Relaxed structures: YAlCO

One point defect at a time was put into YAlCO: C vacancy; O vacancy. The perfect cell has 32 atoms. Its lattice was held, and the atoms relaxed.

A neutral C vacancy in YAlCO (P63mc), 32-atom cell, spin-polarized, relaxed in r2SCAN:
{"group": "P3m1", "cell": {"a": 6.881, "c": 10.446}, "sites": [["Al", "1b", "1/3", "2/3", 0.2782], ["Al", "1b", "1/3", "2/3", 0.7794], ["Al", "3d", 0.3297, 0.1649, 0.7806], ["Al", "3d", 0.365, 0.1825, 0.2797], ["C", "1c", "2/3", "1/3", 0.8477], ["C", "3d", 0.001, 0.5005, 0.3501], ["C", "3d", 0.1666, 0.3331, 0.8522], ["O", "1b", "1/3", "2/3", 0.1077], ["O", "1b", "1/3", "2/3", 0.6083], ["O", "3d", 0.3275, 0.1637, 0.6093], ["O", "3d", 0.3333, 0.1666, 0.1095], ["Y", "1a", 0, 0, 0.0021], ["Y", "1c", "2/3", "1/3", 0.5165], ["Y", "3d", 0.0008, 0.5004, 0.9988], ["Y", "3d", 0.168, 0.336, 0.4967]]}

A neutral C vacancy in YAlCO (P63mc), 32-atom cell, spin-polarized, relaxed in PBEsol:
{"group": "P3m1", "cell": {"a": 6.851, "c": 10.394}, "sites": [["Al", "1b", "1/3", "2/3", 0.2793], ["Al", "1b", "1/3", "2/3", 0.7806], ["Al", "3d", 0.33, 0.165, 0.7809], ["Al", "3d", 0.3627, 0.1814, 0.28], ["C", "1c", "2/3", "1/3", 0.8471], ["C", "3d", 0.0008, 0.5004, 0.3522], ["C", "3d", 0.1667, 0.3333, 0.8523], ["O", "1b", "1/3", "2/3", 0.1074], ["O", "1b", "1/3", "2/3", 0.6071], ["O", "3d", 0.3265, 0.1632, 0.6076], ["O", "3d", 0.3326, 0.1663, 0.1085], ["Y", "1a", 0, 0, 0.0003], ["Y", "1c", "2/3", "1/3", 0.516], ["Y", "3d", 0.0008, 0.5004, 0.9982], ["Y", "3d", 0.1687, 0.3374, 0.4979]]}

A neutral C vacancy in YAlCO (P63mc), 32-atom cell, spin-polarized, relaxed in r2SCAN+D3(BJ)-ATM:
{"group": "P3m1", "cell": {"a": 6.864, "c": 10.425}, "sites": [["Al", "1b", "1/3", "2/3", 0.2783], ["Al", "1b", "1/3", "2/3", 0.7795], ["Al", "3d", 0.33, 0.165, 0.7807], ["Al", "3d", 0.3637, 0.1818, 0.2798], ["C", "1c", "2/3", "1/3", 0.8479], ["C", "3d", 0.0012, 0.5006, 0.35], ["C", "3d", 0.1666, 0.3332, 0.8522], ["O", "1b", "1/3", "2/3", 0.1075], ["O", "1b", "1/3", "2/3", 0.6083], ["O", "3d", 0.3275, 0.1638, 0.6093], ["O", "3d", 0.3328, 0.1664, 0.1094], ["Y", "1a", 0, 0, 0.0019], ["Y", "1c", "2/3", "1/3", 0.5158], ["Y", "3d", 0.0007, 0.5003, 0.999], ["Y", "3d", 0.168, 0.336, 0.4968]]}

A neutral O vacancy in YAlCO (P63mc), 32-atom cell, relaxed in r2SCAN:
{"group": "P3m1", "cell": {"a": 6.881, "c": 10.446}, "sites": [["Al", "1a", 0, 0, 0.2818], ["Al", "1a", 0, 0, 0.7676], ["Al", "3d", 0.0029, 0.5014, 0.281], ["Al", "3d", 0.5008, 0.0017, 0.7799], ["C", "1b", "1/3", "2/3", 0.8489], ["C", "1c", "2/3", "1/3", 0.3542], ["C", "3d", 0.1665, 0.333, 0.3538], ["C", "3d", 0.335, 0.1675, 0.8505], ["O", "1a", 0, 0, 0.1093], ["O", "3d", 0.0009, 0.5005, 0.1094], ["O", "3d", 0.5011, 0.0022, 0.6079], ["Y", "1b", "1/3", "2/3", 0.5053], ["Y", "1c", "2/3", "1/3", 0.0017], ["Y", "3d", 0.1654, 0.3308, 0.9981], ["Y", "3d", 0.3367, 0.1684, 0.5016]]}

A neutral O vacancy in YAlCO (P63mc), 32-atom cell, relaxed in PBEsol:
{"group": "P3m1", "cell": {"a": 6.851, "c": 10.394}, "sites": [["Al", "1a", 0, 0, 0.2823], ["Al", "1a", 0, 0, 0.7673], ["Al", "3d", 0.003, 0.5015, 0.2815], ["Al", "3d", 0.5008, 0.0016, 0.7803], ["C", "1b", "1/3", "2/3", 0.8495], ["C", "1c", "2/3", "1/3", 0.3558], ["C", "3d", 0.1665, 0.3329, 0.355], ["C", "3d", 0.3345, 0.1673, 0.8513], ["O", "1a", 0, 0, 0.1083], ["O", "3d", 0.0007, 0.5004, 0.1084], ["O", "3d", 0.5012, 0.0024, 0.6067], ["Y", "1b", "1/3", "2/3", 0.5055], ["Y", "1c", "2/3", "1/3", 0.0007], ["Y", "3d", 0.1653, 0.3306, 0.9976], ["Y", "3d", 0.3369, 0.1684, 0.5012]]}

A neutral O vacancy in YAlCO (P63mc), 32-atom cell, relaxed in r2SCAN+D3(BJ)-ATM:
{"group": "P3m1", "cell": {"a": 6.864, "c": 10.425}, "sites": [["Al", "1a", 0, 0, 0.2819], ["Al", "1a", 0, 0, 0.7674], ["Al", "3d", 0.0027, 0.5013, 0.2811], ["Al", "3d", 0.5008, 0.0016, 0.7799], ["C", "1b", "1/3", "2/3", 0.8487], ["C", "1c", "2/3", "1/3", 0.3541], ["C", "3d", 0.1665, 0.333, 0.3538], ["C", "3d", 0.3349, 0.1675, 0.8504], ["O", "1a", 0, 0, 0.1093], ["O", "3d", 0.0009, 0.5005, 0.1093], ["O", "3d", 0.5011, 0.0022, 0.6079], ["Y", "1b", "1/3", "2/3", 0.5053], ["Y", "1c", "2/3", "1/3", 0.0017], ["Y", "3d", 0.1654, 0.3308, 0.9981], ["Y", "3d", 0.3364, 0.1682, 0.5018]]}
